Relaxed point defects in InTaO4 (P2/c)

Each is one defect in a periodic cell, named by the atoms that it adds and removes. Nearby atoms may have rearranged, and its site needn't be the most stable one. Unless it was free, the lattice is the bulk crystal's, which may come from another functional.

One interstitial Li atom (In16LiO64Ta16, charge -1), loosely relaxed in r2SCAN:
97
Lattice="9.6849 -5.7991 0.0099 -9.6849 -5.7991 -0.0099 0.2475 -5.7991 -10.3331" pbc="T T T"
O -3.202 -15.065 -10.009
O 1.615 -15.074 -10.002
O -3.272 -9.231 -9.985
O 1.628 -9.236 -9.994
O -3.417 -12.239 -9.873
O 1.373 -12.275 -9.822
O 6.262 -12.252 -9.8
O 1.404 -6.466 -9.836
Ta -2.196 -13.455 -9.078
Ta 2.649 -13.433 -9.067
In -4.621 -10.563 -9.064
In 0.226 -10.557 -9.078
In 0.226 -16.359 -9.044
In 5.068 -10.507 -9.023
Ta -2.204 -7.663 -9.04
Ta 2.635 -7.66 -9.026
O -0.966 -12.275 -8.261
O -5.816 -12.237 -8.265
O 3.883 -12.244 -8.283
O -0.947 -6.48 -8.268
O -5.979 -9.23 -8.15
O -1.163 -15.054 -8.104
O -1.181 -9.297 -8.107
O 3.649 -9.245 -8.077
O 1.589 -13.86 -7.464
O 6.376 -8.072 -7.477
O -3.251 -8.089 -7.415
O 1.557 -8.071 -7.405
O -3.493 -10.912 -7.267
O 1.33 -10.89 -7.261
O 6.146 -10.861 -7.254
O 1.35 -5.067 -7.247
In 0.17 -12.648 -6.458
Ta -7.036 -9.663 -6.542
Ta -2.239 -9.726 -6.493
Ta 2.55 -9.683 -6.47
Ta 7.43 -9.656 -6.501
In -4.632 -6.778 -6.49
In 4.983 -6.824 -6.462
In 0.13 -6.777 -6.432
O -1.184 -5.168 -5.754
O -5.858 -10.896 -5.71
O -1.019 -10.931 -5.691
O 3.798 -10.912 -5.719
O -1.235 -8.151 -5.506
O -5.955 -8.066 -5.521
O 3.642 -8.149 -5.473
O 8.423 -8.106 -5.48
O -8.083 -9.109 -5.029
O -3.346 -9.361 -4.874
O 6.362 -9.357 -4.802
O 1.51 -9.331 -4.842
O 1.307 -12.257 -4.666
O 1.339 -6.581 -4.734
O 6.094 -6.516 -4.66
O -3.51 -6.464 -4.634
In -4.767 -10.59 -3.888
In 0.103 -10.593 -3.882
In 4.819 -10.541 -3.909
Ta -2.356 -7.808 -3.898
Ta -7.121 -7.686 -3.938
Ta 2.529 -7.705 -3.865
Li -2.191 -5.087 -3.925
Ta 7.329 -7.7 -3.835
In 0.36 -4.627 -3.837
O -1.091 -12.308 -3.098
O -1.217 -6.586 -3.065
O -5.913 -6.461 -3.118
O 3.741 -6.474 -3.09
O -6.156 -9.283 -2.954
O -1.319 -9.351 -2.917
O 3.51 -9.299 -2.892
O -1.457 -3.472 -2.879
O -3.466 -8.169 -2.273
O 1.398 -8.122 -2.273
O 1.435 -2.328 -2.311
O 6.199 -8.048 -2.225
O -3.615 -5.079 -2.158
O 1.209 -10.919 -2.066
O 6.072 -5.117 -2.076
O 1.379 -5.191 -1.858
Ta -2.394 -9.715 -1.288
Ta 2.423 -9.69 -1.28
In -4.788 -6.799 -1.33
In 0.013 -6.783 -1.339
In 4.849 -6.778 -1.262
Ta -2.442 -3.859 -1.265
Ta 2.503 -3.855 -1.261
In 0.048 -1.048 -1.304
O -1.148 -10.908 -0.507
O -5.99 -5.085 -0.54
O -1.171 -5.074 -0.52
O 3.778 -5.043 -0.482
O -1.373 -8.083 -0.359
O 3.441 -8.071 -0.363
O -6.184 -8.043 -0.304
O -1.378 -2.286 -0.326

One interstitial Li atom (In40LiO160Ta40, charge +1), relaxed in r2SCAN:
241
Lattice="-14.6512 0 5.1517 -9.5612 11.5982 -5.1765 -9.5612 -11.5982 -5.1765" pbc="T T T"
In -19.154 1.033 -9.062
Ta -16.736 -1.895 -9.048
O -20.336 -0.69 -8.284
O -15.497 -0.695 -8.271
O -15.717 -3.494 -8.089
O -20.557 2.306 -8.098
O -15.716 2.305 -8.095
O -17.814 -2.309 -7.433
O -17.816 3.49 -7.444
O -22.874 0.689 -7.263
O -18.032 0.694 -7.258
In -14.369 -6.831 -6.477
Ta -21.636 -3.911 -6.485
Ta -16.795 -3.911 -6.471
In -24.058 -1.035 -6.485
In -19.215 -1.026 -6.478
In -14.373 -1.035 -6.471
Ta -21.638 1.893 -6.483
Ta -16.793 1.893 -6.473
In -19.215 4.769 -6.478
In -14.37 4.778 -6.485
Ta -11.966 1.882 -6.447
Ta -11.96 7.712 -6.438
O -20.398 -5.108 -5.702
O -15.554 -5.109 -5.69
O -10.711 -5.108 -5.691
O -30.083 0.692 -5.712
O -25.238 0.69 -5.703
O -20.398 0.693 -5.698
O -15.557 0.689 -5.692
O -10.719 0.689 -5.68
O -15.545 6.504 -5.711
O -10.72 6.49 -5.699
O -15.773 -8.098 -5.506
O -10.933 -8.109 -5.504
O -25.462 -2.306 -5.52
O -20.617 -2.309 -5.523
O -15.779 -2.306 -5.506
O -10.931 -2.302 -5.508
O -25.449 3.474 -5.524
O -20.614 3.489 -5.512
O -15.777 3.498 -5.515
O -10.946 3.496 -5.512
O -10.932 9.286 -5.515
O -13.027 -9.294 -4.853
O -22.714 -3.494 -4.867
O -13.027 -3.488 -4.853
O -27.564 2.294 -4.88
O -22.714 2.305 -4.862
O -17.873 2.306 -4.859
O -13.046 8.099 -4.852
O -17.871 -3.496 -4.847
O -13.037 2.307 -4.842
O -18.092 -6.486 -4.671
O -13.251 -6.495 -4.668
O -32.62 -0.691 -4.683
O -27.779 -0.687 -4.681
O -22.933 -0.695 -4.685
O -18.094 -0.69 -4.672
O -13.253 -0.683 -4.671
O -22.923 5.104 -4.682
O -18.093 5.111 -4.675
O -13.248 5.121 -4.689
In -14.426 -10.571 -3.895
Ta -16.851 -7.683 -3.892
Ta -12.012 -7.695 -3.884
Ta -7.182 -7.708 -3.888
In -24.126 -4.769 -3.908
In -19.282 -4.774 -3.894
In -14.417 -4.777 -3.897
In -9.59 -4.774 -3.891
Ta -26.541 -1.892 -3.902
Ta -21.694 -1.895 -3.907
Ta -16.858 -1.891 -3.898
Ta -12.011 -1.882 -3.894
Ta -7.186 -1.876 -3.88
In -28.976 1.018 -3.903
In -24.106 1.018 -3.902
In -19.276 1.033 -3.894
In -14.443 1.028 -3.885
In -9.595 1.042 -3.879
Ta -26.54 3.807 -3.902
Ta -21.687 3.89 -3.892
Ta -16.857 3.904 -3.895
Ta -12.018 3.916 -3.888
Ta -7.174 3.913 -3.883
In -19.28 6.824 -3.889
In -14.452 6.822 -3.883
In -9.588 6.824 -3.886
Ta -16.858 9.717 -3.885
Ta -12.011 9.708 -3.881
O -25.337 5.118 -3.166
O -25.303 -6.493 -3.124
O -20.451 -6.492 -3.11
O -15.621 -6.478 -3.091
O -10.776 -6.488 -3.104
O -5.946 -6.493 -3.099
O -25.302 -0.688 -3.123
O -20.461 -0.691 -3.122
O -15.62 -0.701 -3.106
O -10.776 -0.682 -3.108
O -5.937 -0.684 -3.103
O -20.461 5.103 -3.112
O -15.618 5.104 -3.111
O -10.777 5.112 -3.109
O -5.934 5.112 -3.101
O -15.616 10.915 -3.108
O -20.676 -9.287 -2.934
O -15.833 -9.292 -2.937
O -25.522 -3.49 -2.938
O -20.679 -3.49 -2.932
O -15.823 -3.5 -2.928
O -10.988 -3.487 -2.933
O -6.172 -3.457 -2.891
O -25.518 2.292 -2.925
O -20.682 2.304 -2.926
O -15.842 2.304 -2.927
O -11 2.318 -2.924
O -6.155 2.313 -2.918
O -20.686 8.106 -2.934
O -15.843 8.11 -2.927
O -10.999 8.102 -2.933
O -22.773 -8.102 -2.277
O -17.923 -8.102 -2.267
O -13.092 -8.101 -2.265
O -27.62 -2.306 -2.284
O -22.777 -2.301 -2.283
O -17.938 -2.312 -2.264
O -13.086 -2.298 -2.275
O -8.261 -2.297 -2.263
O -27.632 3.474 -2.281
O -22.79 3.493 -2.284
O -17.936 3.489 -2.276
O -13.096 3.501 -2.274
O -8.25 3.498 -2.264
O -17.938 9.296 -2.272
O -13.09 9.293 -2.274
O -27.807 6.515 -2.19
O -18.151 -10.909 -2.099
O -27.838 -5.108 -2.096
O -23.009 -5.102 -2.1
O -18.149 -5.108 -2.081
O -13.325 -5.095 -2.068
O -8.472 -5.101 -2.08
O -27.845 0.69 -2.101
O -22.999 0.692 -2.092
O -18.16 0.686 -2.088
O -13.317 0.698 -2.083
O -8.47 0.7 -2.08
O -22.98 6.474 -2.065
O -18.159 6.491 -2.089
O -13.316 6.49 -2.089
O -8.472 6.49 -2.078
Ta -21.754 -9.701 -1.322
Ta -16.903 -9.716 -1.332
In -24.186 -6.832 -1.321
In -19.322 -6.832 -1.3
In -14.499 -6.821 -1.295
Ta -26.599 -3.904 -1.32
Ta -21.778 -3.895 -1.329
Ta -16.91 -3.886 -1.342
Ta -12.056 -3.896 -1.324
Ta -7.253 -3.895 -1.279
In -24.187 -1.026 -1.32
In -19.356 -1.025 -1.315
In -14.489 -1.026 -1.304
In -9.655 -1.014 -1.301
In -4.82 -1.027 -1.3
Ta -21.767 1.897 -1.307
Ta -16.92 1.89 -1.309
Ta -12.079 1.902 -1.304
Ta -7.23 1.901 -1.299
Ta -2.389 1.889 -1.294
In -24.197 4.766 -1.326
In -19.334 4.766 -1.307
In -14.5 4.768 -1.302
In -9.654 4.77 -1.302
Ta -21.743 7.703 -1.299
Ta -16.922 7.694 -1.308
In -19.334 10.573 -1.308
O -20.541 -5.125 -0.564
O -10.836 -5.102 -0.523
O -20.528 0.692 -0.528
O -15.684 0.685 -0.523
O -10.839 0.701 -0.523
O -5.992 0.698 -0.52
O -1.148 0.686 -0.515
O -20.512 6.496 -0.528
O -15.683 6.49 -0.532
O -15.713 -5.084 -0.44
O -15.918 -2.302 -0.351
O -20.747 3.496 -0.35
O -20.73 -8.106 -0.344
O -20.736 -2.318 -0.334
O -11.048 -2.297 -0.34
O -6.223 -2.298 -0.327
O -15.902 3.487 -0.344
O -11.058 3.498 -0.339
O -20.744 9.297 -0.345
O -22.838 -9.293 0.298
O -22.834 -3.492 0.307
O -13.136 -3.458 0.289
O -8.321 -3.486 0.33
O -22.845 2.312 0.306
O -17.999 2.3 0.309
O -13.154 2.313 0.315
O -8.308 2.318 0.321
O -22.842 8.108 0.305
O -17.999 8.109 0.31
O -17.976 -3.583 0.352
O -23.059 -6.495 0.484
O -18.179 -6.477 0.538
O -23.068 -0.68 0.484
O -18.228 -0.721 0.493
O -13.371 -0.685 0.5
O -8.532 -0.682 0.504
O -3.688 -0.7 0.502
O -23.069 5.106 0.483
O -18.217 5.105 0.497
O -13.374 5.112 0.498
Li -16.985 -5.076 1.273
In -19.558 -4.751 1.259
In -14.404 -4.753 1.289
Ta -16.979 -1.895 1.275
Ta -12.123 -1.877 1.278
In -19.403 1.033 1.274
In -14.556 1.033 1.274
In -9.714 1.041 1.276
Ta -16.98 3.901 1.274
Ta -12.134 3.913 1.281
In -19.395 6.829 1.28
O -15.731 -0.721 2.056
O -10.891 -0.681 2.065
O -15.983 -3.582 2.196
O -15.961 2.299 2.24
O -18.041 -2.302 2.899
O -13.223 -2.317 2.883
O -18.057 3.487 2.893
O -18.276 0.685 3.072
O -13.432 0.692 3.077
In -14.604 -1.025 3.864
